Relaxed structures from a DFT study of interstitial H in amorphous In-Ga-Zn oxide (In:Ga:Zn = 2:3:1)

They can include metastable forms and reference structures, such as a clean host or a free molecule. Learned potentials proposed many of the starting structures, and made any amorphous part.

A periodic cell (Ga36HIn24O102Zn12, charge +1), relaxed in r2SCAN:
175
Lattice="13.0269 0 0 0 13.0269 0 0 0 13.0269" pbc="T T T"
O 0.775 0.529 0.046
O 9.518 1.695 0.014
O 6.522 6.303 0.09
Ga 9.558 8.754 0.233
Ga 3.877 9.737 0.178
O 11.256 9.619 0.403
Ga 9.927 0.016 0.564
O 3.203 8.021 0.55
O 5.543 10.654 0.556
O 3.256 0.221 0.763
Ga 1.92 11.959 0.842
O 8.43 12.064 0.934
In 4.306 3.945 1.105
Ga 4.831 12.363 1.094
O 5.985 2.58 1.216
Zn 6.784 9.212 1.235
In 10.017 3.319 1.275
O 0.558 6.357 1.343
O 2.403 3.141 1.37
Ga 12.611 4.748 1.425
O 12.086 2.877 1.451
O 3.362 10.925 1.8
In 12.728 0.887 1.872
Ga 6.592 6.216 1.911
O 9.418 8.171 1.969
O 0.447 11.76 1.973
O 10.766 0.301 2.221
O 10.818 5.086 2.232
Zn 3.851 7.382 2.22
In 12.343 10.011 2.197
O 5.878 7.897 2.381
O 6.017 12.991 2.433
O 5.311 5.034 2.62
O 8.165 5.612 2.616
Ga 7.545 11.887 2.552
Ga 6.665 1.743 2.697
O 8.552 2.449 2.668
Ga 9.816 6.564 2.873
O 2.854 5.948 3.023
O 0.877 8.961 3.015
O 7.441 10.076 3.006
Ga 1.717 3.075 3.056
O 0.477 4.433 3.24
O 1.058 1.37 3.351
In 0.983 6.85 3.362
O 10.746 10.259 3.515
In 2.607 10.227 3.563
Ga 9.101 9.343 3.69
O 11.994 6.657 3.946
O 3.616 8.432 3.854
O 8.164 12.851 3.938
In 9.796 1.108 4.009
Ga 4.061 5.027 4.026
Zn 5.576 9.238 3.992
In 8 3.997 4.068
O 6.213 2.758 4.193
O 3.191 3.382 4.218
In 11.737 4.539 4.333
H 7.391 6.349 4.387
O 9.447 7.636 4.407
O 11.209 2.488 4.644
O 4.626 10.832 4.559
O 9.717 4.888 4.956
O 6.991 5.727 5.016
O 1.521 11.181 4.961
In 1.144 0.189 5.089
Zn 11.458 7.996 5.123
Zn 11.197 11.205 5.142
O 3.318 0.493 5.189
O 8.529 2.36 5.531
O 1.556 7.143 5.538
O 8.723 10.107 5.482
O 4.317 5.888 5.642
Ga 3.38 7.708 5.565
Ga 4.612 12.303 5.585
Ga 3.17 2.25 5.678
O 9.981 12.725 5.792
O 5.293 8.309 5.887
O 6.184 0.117 6.023
In 7.994 12.072 5.967
O 12.458 12.534 5.953
Zn 9.168 6.394 6.104
O 11.992 9.603 6.079
O 1.391 2.032 6.165
In 6.577 2.135 6.214
In 10.204 3.185 6.44
Ga 6.152 6.727 6.365
O 12.151 4.372 6.596
In 0.995 10.023 6.613
O 2.94 9.19 6.677
O 10.823 7.186 6.81
O 4.531 2.696 6.861
O 7.771 7.476 6.936
O 1.988 4.542 7.002
Ga 7.976 9.263 6.972
Ga 11.196 0.101 7.147
Ga 0.579 3.348 7.142
Ga 4.721 9.723 7.129
O 6.537 10.414 7.149
Ga 1.474 6.308 7.175
O 4.26 11.61 7.368
In 4.03 4.812 7.61
O 9.43 4.716 7.734
O 10.988 1.781 7.776
O 5.929 5.71 7.884
O 1.243 11.667 7.928
O 3.112 6.722 7.985
In 11.079 8.918 7.964
O 8.12 12.598 8.11
O 7.11 2.767 8.163
In 11.312 5.731 8.231
O 0.228 6.681 8.429
O 9.166 9.613 8.355
Zn 6.165 11.867 8.514
Ga 2.924 12.123 8.542
O 12.988 9.439 8.639
O 11.208 11.863 8.558
O 2.865 0.97 8.665
Ga 4.491 1.92 8.688
O 4.846 8.906 8.837
O 0.376 2.879 8.899
Ga 8.237 4.021 8.944
O 5.599 0.604 9.18
Ga 12.919 11.493 9.202
O 4.133 3.592 9.306
Zn 11.18 2.558 9.529
Ga 3.601 7.69 9.458
In 9.242 11.434 9.506
In 7.608 1.142 9.569
Ga 1.426 1.569 9.644
Ga 6.387 6.367 9.562
O 10.786 7.425 9.575
Ga 0.385 7.954 9.777
O 9.219 2.688 9.908
O 11.482 4.667 9.995
O 0.359 0.125 10.093
O 7.202 7.94 10.089
O 3.166 11.304 10.096
O 7.636 5.204 10.214
O 6.762 10.883 10.196
O 4.659 6.385 10.348
Zn 9.13 8.314 10.274
O 2.141 8.488 10.27
Ga 5.939 9.286 10.337
O 10.115 10.038 10.848
Ga 1.958 10.279 10.898
O 0.081 10.675 10.914
O 8.562 12.802 10.935
O 1.654 5.408 10.968
In 0.158 3.888 11.068
In 3.417 4.311 11.084
O 1.851 2.541 11.169
O 11.888 2.179 11.273
O 7.065 2.349 11.312
In 11.264 6.302 11.445
O 12.956 7.589 11.509
Ga 12.546 0.562 11.712
Ga 8.813 2.754 11.727
O 4.768 8.877 11.689
Ga 11.519 10.572 11.881
Zn 8.088 5.813 12.124
O 9.531 7.266 12.106
In 7.268 11.58 12.172
O 4.266 2.771 12.282
Zn 4.844 6.993 12.343
O 11.265 12.38 12.401
Ga 5.833 1.827 12.526
O 5.81 0.024 12.626
O 9.161 4.303 12.633
O 12.233 4.898 12.633
In 1.635 6.704 12.659
O 2.26 10.543 12.651
O 7.972 9.565 12.812
Zn 2.475 1.776 12.917
O 3.644 5.487 12.856

A periodic cell (Ga36HIn24O102Zn12, charge +1), relaxed in HSE06:
175
Lattice="13.0269 0 0 0 13.0269 0 0 0 13.0269" pbc="T T T"
O 9.527 1.694 0.013
O 0.768 0.543 0.062
O 6.535 6.319 0.1
Ga 9.557 8.753 0.229
Ga 3.864 9.72 0.178
O 11.253 9.623 0.395
O 3.195 7.996 0.539
Ga 9.941 0.025 0.572
O 5.517 10.644 0.567
O 3.261 0.182 0.753
Ga 1.925 11.93 0.855
O 8.44 12.077 0.921
In 4.315 3.927 1.098
Ga 4.846 12.354 1.081
O 5.987 2.575 1.207
Zn 6.786 9.232 1.241
In 10.011 3.319 1.274
O 0.56 6.343 1.345
O 12.063 2.882 1.446
O 2.437 3.113 1.392
Ga 12.586 4.755 1.433
O 3.328 10.889 1.808
In 12.727 0.898 1.872
Ga 6.567 6.222 1.913
O 9.406 8.166 1.957
O 0.43 11.756 1.95
O 10.775 0.316 2.225
O 10.794 5.099 2.24
Zn 3.839 7.389 2.227
In 12.341 10.015 2.184
O 5.868 7.906 2.385
O 6.034 12.995 2.415
Ga 7.564 11.899 2.542
O 5.277 5.044 2.612
Ga 6.669 1.748 2.692
O 8.556 2.461 2.668
O 8.12 5.631 2.666
Ga 9.773 6.563 2.863
O 2.837 5.963 3.041
O 0.856 8.96 3.011
O 7.467 10.092 2.992
Ga 1.717 3.069 3.06
O 0.459 4.403 3.222
O 1.048 1.365 3.354
In 0.982 6.858 3.36
O 10.759 10.262 3.508
In 2.589 10.22 3.573
Ga 9.114 9.356 3.685
O 3.599 8.439 3.863
O 8.18 12.861 3.929
In 9.799 1.117 4.008
Ga 4.039 5.033 4.031
O 12.045 6.625 3.99
Zn 5.55 9.24 3.997
In 8.013 3.982 4.087
O 6.232 2.747 4.194
O 3.183 3.386 4.229
In 11.74 4.541 4.341
H 7.329 6.274 4.357
O 9.492 7.653 4.391
O 11.188 2.505 4.643
O 4.617 10.842 4.554
O 9.717 4.888 4.959
O 6.99 5.69 5.05
O 1.516 11.187 4.961
In 1.157 0.196 5.091
Zn 11.474 7.983 5.128
Zn 11.221 11.203 5.142
O 3.323 0.496 5.206
O 8.53 2.364 5.538
O 1.567 7.136 5.547
O 8.704 10.12 5.472
O 4.31 5.888 5.643
Ga 3.375 7.71 5.57
Ga 4.616 12.301 5.591
Ga 3.176 2.254 5.684
O 9.991 12.723 5.782
O 5.279 8.306 5.894
O 12.466 12.559 5.941
O 6.196 0.115 6.006
In 8.008 12.083 5.955
Zn 9.168 6.413 6.08
O 12.011 9.6 6.083
O 1.4 2.036 6.165
In 6.582 2.126 6.215
In 10.203 3.193 6.439
Ga 6.15 6.73 6.363
O 12.158 4.364 6.599
In 1.001 10.037 6.618
O 2.933 9.195 6.679
O 10.821 7.182 6.817
O 4.537 2.698 6.865
O 7.768 7.494 6.904
O 1.994 4.541 7.024
Ga 7.975 9.277 6.969
Ga 11.203 0.116 7.132
Ga 0.586 3.347 7.148
Ga 4.715 9.721 7.139
Ga 1.48 6.305 7.179
O 6.527 10.407 7.155
O 4.255 11.611 7.37
In 4.032 4.821 7.619
O 9.453 4.704 7.749
O 10.976 1.787 7.766
O 5.919 5.728 7.886
O 1.242 11.664 7.935
O 3.111 6.718 7.995
In 11.086 8.905 7.957
O 8.123 12.592 8.097
O 7.138 2.765 8.151
In 11.32 5.731 8.229
O 9.188 9.628 8.332
O 0.23 6.688 8.423
Zn 6.175 11.861 8.523
Ga 2.922 12.129 8.543
O 12.974 9.443 8.639
O 11.219 11.895 8.554
O 2.863 0.973 8.682
Ga 4.483 1.925 8.687
O 4.837 8.916 8.846
O 0.374 2.868 8.895
Ga 8.25 4.019 8.949
O 5.611 0.621 9.153
Ga 12.917 11.501 9.204
O 4.126 3.597 9.308
Zn 11.18 2.566 9.523
Ga 3.603 7.693 9.459
In 9.268 11.447 9.478
In 7.611 1.144 9.554
Ga 6.387 6.372 9.561
O 10.796 7.431 9.57
Ga 1.419 1.571 9.654
Ga 0.388 7.962 9.766
O 9.217 2.689 9.921
O 11.502 4.686 9.996
O 0.367 0.121 10.107
O 7.205 7.946 10.075
O 3.144 11.319 10.099
O 7.634 5.205 10.205
O 2.14 8.503 10.246
O 6.74 10.88 10.213
O 4.665 6.398 10.342
Zn 9.138 8.326 10.271
Ga 5.933 9.28 10.346
O 10.115 10.06 10.834
Ga 1.951 10.281 10.896
O 0.073 10.674 10.909
O 8.558 12.794 10.897
O 1.651 5.381 11.011
In 0.143 3.886 11.089
In 3.4 4.276 11.094
O 1.839 2.541 11.178
O 11.901 2.176 11.261
O 7.065 2.326 11.308
In 11.285 6.322 11.434
O 12.979 7.579 11.498
Ga 12.555 0.566 11.72
Ga 8.802 2.743 11.734
O 4.771 8.868 11.699
Ga 11.511 10.583 11.877
Zn 8.095 5.814 12.121
O 9.549 7.269 12.097
In 7.292 11.586 12.156
O 4.263 2.743 12.281
Zn 4.848 6.974 12.334
O 11.27 12.388 12.404
Ga 5.835 1.813 12.521
O 5.832 0.011 12.625
O 12.21 4.908 12.637
O 2.258 10.531 12.645
O 9.12 4.282 12.659
In 1.633 6.686 12.671
O 3.666 5.454 12.846
O 7.982 9.582 12.814
Zn 2.478 1.756 12.93

A periodic cell (Ga36HIn24O102Zn12, net moment 1 μB), relaxed in r2SCAN:
175
Lattice="13.0269 0 0 0 13.0269 0 0 0 13.0269" pbc="T T T"
O 9.496 1.74 0.02
O 0.759 0.567 0.051
O 6.477 6.214 0.072
Ga 9.539 8.777 0.205
Ga 3.848 9.749 0.211
O 11.244 9.633 0.41
Ga 9.917 0.058 0.55
O 5.518 10.695 0.545
O 3.153 8.036 0.564
O 3.246 0.22 0.743
Ga 1.906 11.965 0.867
O 8.419 12.104 0.907
In 4.319 3.977 1.093
Ga 4.838 12.401 1.064
O 5.994 2.61 1.198
Zn 6.776 9.263 1.22
In 9.957 3.385 1.294
O 0.554 6.378 1.348
O 12.027 2.905 1.435
O 2.437 3.129 1.361
Ga 12.606 4.764 1.405
O 3.334 10.929 1.818
In 12.692 0.924 1.863
Ga 6.596 6.213 1.906
O 9.339 8.174 1.927
O 0.407 11.782 1.956
O 10.74 0.32 2.213
O 10.833 5.155 2.186
Zn 3.836 7.381 2.216
O 5.837 7.898 2.247
In 12.361 10.006 2.205
O 6.016 13.02 2.41
O 8.178 5.542 2.494
Ga 7.547 11.921 2.531
O 5.334 5.025 2.638
Ga 6.663 1.773 2.687
O 8.529 2.492 2.682
Ga 9.735 6.555 2.817
O 7.466 10.114 2.949
Ga 1.736 3.061 3.036
O 2.872 5.918 3.004
O 0.91 8.965 3.014
O 0.486 4.4 3.191
O 1.065 1.357 3.322
In 1.022 6.848 3.365
O 10.736 10.265 3.488
In 2.664 10.189 3.598
Ga 9.09 9.347 3.661
O 3.671 8.39 3.895
O 8.158 12.864 3.932
In 9.774 1.141 4.002
Ga 4.075 5.006 4.029
O 12.103 6.612 4.019
In 7.925 4.076 4.088
Zn 5.631 9.154 4.115
O 6.172 2.739 4.185
O 3.188 3.365 4.218
H 6.905 7.951 4.238
In 11.766 4.524 4.31
O 9.515 7.643 4.35
O 11.251 2.451 4.636
O 4.673 10.794 4.569
O 9.771 4.846 4.883
O 1.537 11.172 4.947
In 1.137 0.176 5.059
Zn 11.438 7.938 5.128
Zn 11.175 11.184 5.132
O 3.32 0.464 5.175
O 7.157 5.589 5.243
O 8.528 2.336 5.518
O 1.582 7.125 5.543
O 8.695 10.102 5.467
O 4.318 5.85 5.641
Ga 3.39 7.682 5.626
Ga 4.621 12.279 5.589
Ga 3.172 2.221 5.667
O 9.985 12.709 5.781
O 12.468 12.494 5.947
O 6.178 0.122 6.031
Zn 9.007 6.367 5.957
O 5.239 8.25 6.023
In 7.991 12.082 5.958
O 11.979 9.575 6.059
O 1.389 2.012 6.153
In 6.574 2.157 6.193
Ga 6.205 6.647 6.346
In 10.2 3.196 6.394
O 12.156 4.369 6.588
In 0.968 10.035 6.604
O 2.911 9.208 6.69
O 10.698 7.171 6.781
O 4.519 2.679 6.855
O 1.973 4.532 7.009
O 7.749 7.498 7.022
Ga 7.952 9.267 6.976
Ga 11.206 0.108 7.121
Ga 0.568 3.33 7.127
Ga 1.442 6.292 7.176
Ga 4.697 9.712 7.184
O 6.512 10.418 7.157
O 4.247 11.608 7.376
In 4.021 4.809 7.595
O 11.015 1.794 7.733
O 9.416 4.678 7.713
O 5.878 5.727 7.93
In 11.042 8.886 7.929
O 1.231 11.662 7.937
O 3.08 6.722 7.984
O 8.114 12.607 8.103
O 7.072 2.767 8.162
In 11.248 5.737 8.186
O 0.172 6.715 8.389
O 9.159 9.648 8.351
Zn 6.163 11.874 8.512
Ga 2.912 12.119 8.548
O 12.933 9.456 8.639
O 11.205 11.905 8.562
O 2.866 0.965 8.661
Ga 4.495 1.92 8.68
O 0.383 2.872 8.89
Ga 8.207 4.029 8.917
O 4.797 8.927 8.896
O 5.591 0.604 9.199
Ga 12.903 11.493 9.206
O 4.11 3.587 9.294
Zn 11.178 2.57 9.488
Ga 3.566 7.674 9.468
In 9.257 11.456 9.495
In 7.601 1.155 9.559
Ga 1.433 1.568 9.644
Ga 6.37 6.391 9.568
O 10.747 7.424 9.56
Ga 0.343 7.966 9.761
O 9.218 2.693 9.872
O 11.48 4.678 9.959
O 0.366 0.126 10.101
O 7.175 7.956 10.132
O 3.146 11.314 10.111
O 7.635 5.221 10.194
O 6.73 10.896 10.202
Zn 9.108 8.332 10.259
O 2.105 8.495 10.266
O 4.635 6.393 10.373
Ga 5.911 9.3 10.377
O 1.662 5.435 10.918
O 10.101 10.057 10.859
Ga 1.941 10.282 10.91
O 0.064 10.681 10.921
O 8.562 12.821 10.921
In 0.166 3.905 11.015
In 3.425 4.342 11.069
O 11.876 2.199 11.243
O 1.851 2.552 11.162
O 7.089 2.388 11.299
In 11.226 6.283 11.426
O 12.916 7.587 11.489
Ga 12.543 0.591 11.707
Ga 8.85 2.783 11.694
O 4.756 8.884 11.738
Ga 11.505 10.593 11.891
Zn 8.066 5.819 12.11
O 9.511 7.279 12.092
In 7.263 11.61 12.153
O 4.277 2.802 12.264
Zn 4.824 7 12.366
O 11.253 12.41 12.391
Ga 5.852 1.87 12.506
O 5.812 0.066 12.6
O 9.224 4.347 12.571
O 12.303 4.932 12.598
In 1.594 6.702 12.64
O 2.237 10.556 12.661
O 7.956 9.597 12.781
Zn 2.479 1.786 12.903
O 3.601 5.502 12.861

A periodic cell (Ga36HIn24O102Zn12, net moment 1 μB), relaxed in HSE06:
175
Lattice="13.0269 0 0 0 13.0269 0 0 0 13.0269" pbc="T T T"
O 9.501 1.735 0.021
O 0.753 0.58 0.064
O 6.498 6.265 0.093
Ga 9.54 8.774 0.204
Ga 3.838 9.73 0.21
O 11.242 9.637 0.399
Ga 9.93 0.063 0.561
O 3.158 8.004 0.55
O 5.493 10.68 0.566
O 3.252 0.176 0.741
Ga 1.913 11.928 0.88
O 8.431 12.111 0.898
In 4.323 3.954 1.087
Ga 4.859 12.395 1.052
O 5.992 2.601 1.19
Zn 6.777 9.273 1.231
In 9.951 3.381 1.293
O 0.559 6.356 1.345
O 12.008 2.904 1.429
O 2.464 3.101 1.384
Ga 12.58 4.765 1.41
O 3.295 10.879 1.826
In 12.694 0.931 1.864
Ga 6.58 6.22 1.922
O 9.348 8.173 1.921
O 0.392 11.774 1.932
O 10.75 0.334 2.22
O 10.815 5.155 2.197
Zn 3.83 7.378 2.223
In 12.352 10.011 2.191
O 5.841 7.908 2.295
O 6.036 0 2.393
O 8.155 5.551 2.519
Ga 7.566 11.929 2.525
O 5.295 5.038 2.623
Ga 6.669 1.784 2.685
O 8.53 2.506 2.686
Ga 9.714 6.557 2.809
O 7.49 10.127 2.946
Ga 1.731 3.055 3.043
O 2.848 5.931 3.022
O 0.878 8.961 3.011
O 0.465 4.374 3.18
O 1.05 1.353 3.33
In 1.012 6.855 3.36
O 10.75 10.268 3.488
In 2.634 10.183 3.608
Ga 9.103 9.36 3.661
O 3.637 8.395 3.895
O 8.175 12.872 3.924
In 9.771 1.156 4.003
Ga 4.052 5.011 4.03
O 12.128 6.591 4.044
In 7.933 4.082 4.106
Zn 5.588 9.158 4.094
O 6.19 2.743 4.187
O 3.178 3.368 4.226
H 6.96 7.868 4.238
In 11.763 4.526 4.319
O 9.533 7.655 4.336
O 11.229 2.467 4.639
O 4.651 10.803 4.57
O 9.771 4.85 4.896
O 1.522 11.177 4.95
In 1.147 0.183 5.066
Zn 11.449 7.93 5.131
Zn 11.197 11.188 5.136
O 3.32 0.469 5.193
O 7.157 5.609 5.23
O 8.525 2.35 5.521
O 1.588 7.114 5.549
O 8.682 10.115 5.462
O 4.312 5.847 5.64
Ga 3.385 7.68 5.623
Ga 4.622 12.28 5.595
Ga 3.175 2.227 5.675
O 9.991 12.712 5.776
Zn 9.008 6.389 5.944
In 8.003 12.091 5.946
O 12.471 12.527 5.938
O 6.188 0.12 6.008
O 5.235 8.251 6
O 11.997 9.575 6.065
O 1.395 2.018 6.155
In 6.579 2.148 6.192
Ga 6.205 6.656 6.34
In 10.195 3.206 6.396
O 12.162 4.364 6.591
In 0.976 10.043 6.611
O 2.907 9.207 6.685
O 10.705 7.17 6.788
O 4.525 2.681 6.859
O 1.98 4.531 7.031
O 7.746 7.517 7.002
Ga 7.953 9.284 6.975
Ga 11.207 0.126 7.11
Ga 0.575 3.332 7.134
Ga 1.45 6.289 7.178
Ga 4.696 9.709 7.175
O 6.504 10.415 7.158
O 4.241 11.608 7.376
In 4.025 4.819 7.602
O 10.995 1.803 7.729
O 9.441 4.668 7.737
O 5.872 5.743 7.923
In 11.05 8.879 7.923
O 1.231 11.657 7.941
O 3.082 6.719 7.989
O 7.103 2.765 8.148
O 8.114 12.601 8.092
In 11.26 5.739 8.185
O 9.181 9.662 8.33
O 0.179 6.717 8.386
Zn 6.17 11.866 8.521
Ga 2.911 12.125 8.547
O 12.923 9.459 8.636
O 11.215 11.933 8.558
O 2.861 0.969 8.676
Ga 4.484 1.925 8.677
O 0.379 2.863 8.888
Ga 8.219 4.026 8.927
O 4.794 8.936 8.891
O 5.601 0.62 9.17
Ga 12.902 11.501 9.206
O 4.109 3.593 9.296
In 7.603 1.156 9.544
Zn 11.172 2.581 9.487
Ga 3.572 7.682 9.46
In 9.28 11.469 9.468
Ga 6.371 6.394 9.562
O 10.761 7.433 9.555
Ga 1.424 1.57 9.653
Ga 0.351 7.974 9.75
O 9.212 2.693 9.892
O 11.497 4.698 9.961
O 0.371 0.123 10.113
O 7.178 7.961 10.115
O 3.125 11.331 10.112
O 7.626 5.22 10.19
O 2.108 8.51 10.237
O 6.71 10.893 10.218
Zn 9.117 8.343 10.256
O 4.641 6.407 10.362
Ga 5.905 9.294 10.378
O 10.099 10.08 10.846
Ga 1.936 10.284 10.904
O 0.058 10.679 10.913
O 8.557 12.812 10.884
In 0.148 3.901 11.039
O 1.657 5.403 10.964
In 3.406 4.301 11.078
O 11.889 2.195 11.233
O 1.839 2.551 11.17
O 7.081 2.361 11.295
In 11.254 6.309 11.412
O 12.946 7.578 11.479
Ga 12.55 0.593 11.714
Ga 8.828 2.769 11.707
O 4.758 8.88 11.74
Ga 11.499 10.605 11.885
Zn 8.07 5.824 12.113
O 9.532 7.283 12.082
In 7.29 11.609 12.139
O 4.269 2.767 12.264
Zn 4.83 6.984 12.352
O 11.257 12.417 12.394
Ga 5.848 1.851 12.502
O 5.834 0.047 12.598
O 9.169 4.323 12.604
O 12.266 4.936 12.602
In 1.601 6.683 12.653
O 2.236 10.539 12.654
O 3.628 5.465 12.847
O 7.965 9.609 12.791
Zn 2.478 1.763 12.919

A periodic cell (Ga36HIn24O102Zn12, charge -1), relaxed in r2SCAN:
175
Lattice="13.0269 0 0 0 13.0269 0 0 0 13.0269" pbc="T T T"
O 0.773 0.588 0.059
Ga 9.516 8.78 0.22
Ga 3.811 9.739 0.254
O 11.225 9.645 0.417
Ga 9.946 0.084 0.518
O 5.483 10.738 0.501
O 2.961 8.11 0.626
O 3.255 0.232 0.757
O 8.427 12.179 0.841
Ga 1.917 11.97 0.9
Ga 4.867 12.445 1.007
In 4.367 4.007 1.081
O 6.029 2.618 1.187
Zn 6.735 9.315 1.221
In 9.977 3.398 1.274
O 12.039 2.91 1.431
O 2.488 3.134 1.363
Ga 12.613 4.774 1.411
O 0.527 6.397 1.364
O 5.697 7.779 1.708
Ga 6.584 6.167 1.805
O 3.309 10.915 1.842
In 12.7 0.931 1.864
O 9.336 8.144 1.923
O 0.388 11.789 1.95
O 10.743 0.332 2.197
O 10.831 5.162 2.179
Zn 3.814 7.391 2.196
In 12.361 10.001 2.221
O 6.039 -0.001 2.365
O 8.147 5.571 2.518
Ga 7.598 11.961 2.48
Ga 6.688 1.763 2.672
O 8.551 2.517 2.662
O 5.361 5.01 2.671
Ga 9.726 6.549 2.833
O 7.578 10.178 2.808
Ga 1.763 3.062 3.025
O 2.874 5.915 2.998
O 0.9 8.971 3.076
O 0.5 4.388 3.181
O 1.087 1.356 3.31
In 1.036 6.852 3.373
O 10.725 10.228 3.488
In 2.705 10.152 3.63
Ga 9.04 9.321 3.652
O 3.723 8.355 3.935
O 8.148 12.922 3.901
In 9.786 1.163 3.985
Ga 4.076 5.008 4.029
O 12.13 6.6 4.045
In 7.91 4.085 4.07
O 6.182 2.715 4.162
O 3.19 3.362 4.229
H 6.845 8.133 4.21
In 11.785 4.527 4.309
Zn 5.653 9.13 4.347
O 9.531 7.639 4.36
O 11.279 2.449 4.626
O 4.673 10.776 4.613
O 9.781 4.844 4.846
O 1.56 11.175 4.942
In 1.146 0.168 5.041
Zn 11.421 7.938 5.119
Zn 11.135 11.163 5.121
O 3.328 0.456 5.191
O 8.544 2.315 5.511
O 7.172 5.356 5.481
O 8.684 10.142 5.455
O 4.329 5.816 5.649
O 1.592 7.089 5.564
Ga 4.622 12.265 5.623
Ga 3.174 2.216 5.674
Ga 3.376 7.674 5.679
O 9.989 12.722 5.759
In 7.989 12.117 5.93
O 12.47 12.469 5.913
O 6.173 0.137 6.033
Zn 9.002 6.327 5.975
O 11.955 9.574 6.069
O 1.388 1.998 6.152
In 6.577 2.192 6.174
O 5.129 8.176 6.24
Ga 6.207 6.624 6.344
In 10.208 3.195 6.372
O 12.165 4.367 6.587
In 0.933 10.06 6.594
O 2.847 9.218 6.732
O 10.7 7.153 6.78
O 4.521 2.674 6.861
Ga 7.923 9.276 6.94
O 1.972 4.52 7.026
O 7.748 7.503 6.98
Ga 11.226 0.107 7.09
Ga 0.569 3.317 7.125
Ga 1.435 6.278 7.206
O 6.466 10.39 7.178
Ga 4.64 9.688 7.285
O 4.234 11.606 7.406
In 4.029 4.807 7.599
O 11.063 1.797 7.698
O 9.442 4.672 7.693
In 11.017 8.866 7.933
O 1.205 11.679 7.936
O 5.865 5.74 7.963
O 3.057 6.698 8.041
O 8.105 12.598 8.083
O 7.076 2.766 8.15
In 11.254 5.733 8.192
O 9.136 9.644 8.328
O 0.16 6.725 8.405
Zn 6.159 11.863 8.519
O 11.207 11.927 8.549
Ga 2.886 12.127 8.55
O 2.869 0.971 8.664
Ga 4.501 1.924 8.687
O 12.898 9.464 8.656
O 0.392 2.872 8.894
Ga 8.215 4.031 8.879
O 4.73 8.944 9.006
O 5.601 0.609 9.202
Ga 12.89 11.492 9.214
O 4.101 3.585 9.304
In 7.613 1.16 9.539
Zn 11.223 2.567 9.461
Ga 3.539 7.639 9.533
In 9.265 11.452 9.461
Ga 6.364 6.386 9.59
O 10.713 7.406 9.564
Ga 1.447 1.577 9.657
O 9.253 2.688 9.818
Ga 0.314 7.978 9.78
O 11.5 4.672 9.96
O 0.381 0.128 10.105
O 3.125 11.317 10.107
O 7.678 5.233 10.152
O 7.153 7.954 10.167
O 6.692 10.888 10.217
Zn 9.089 8.333 10.274
O 2.076 8.49 10.308
O 4.637 6.368 10.418
Ga 5.883 9.29 10.451
O 10.115 10.06 10.825
O 1.677 5.458 10.935
Ga 1.931 10.289 10.923
O 0.057 10.687 10.931
O 8.574 12.822 10.88
In 0.192 3.918 11.021
In 3.467 4.407 11.084
O 11.892 2.203 11.234
O 1.866 2.559 11.173
O 7.147 2.422 11.278
In 11.196 6.254 11.44
O 12.869 7.582 11.497
Ga 8.925 2.797 11.643
Ga 12.567 0.6 11.709
O 4.752 8.825 11.823
Ga 11.494 10.591 11.893
Zn 8.095 5.771 12.069
O 9.488 7.28 12.096
In 7.269 11.632 12.129
O 4.312 2.844 12.25
O 11.268 12.419 12.372
O 5.827 0.116 12.547
Ga 5.9 1.923 12.483
O 9.349 4.366 12.501
Zn 4.92 6.975 12.467
O 12.328 4.934 12.601
In 1.579 6.745 12.659
O 2.25 10.613 12.655
O 7.956 9.622 12.762
Zn 2.508 1.802 12.905
O 3.59 5.556 12.907
O 9.526 1.765 13.018
O 6.456 5.829 13.015
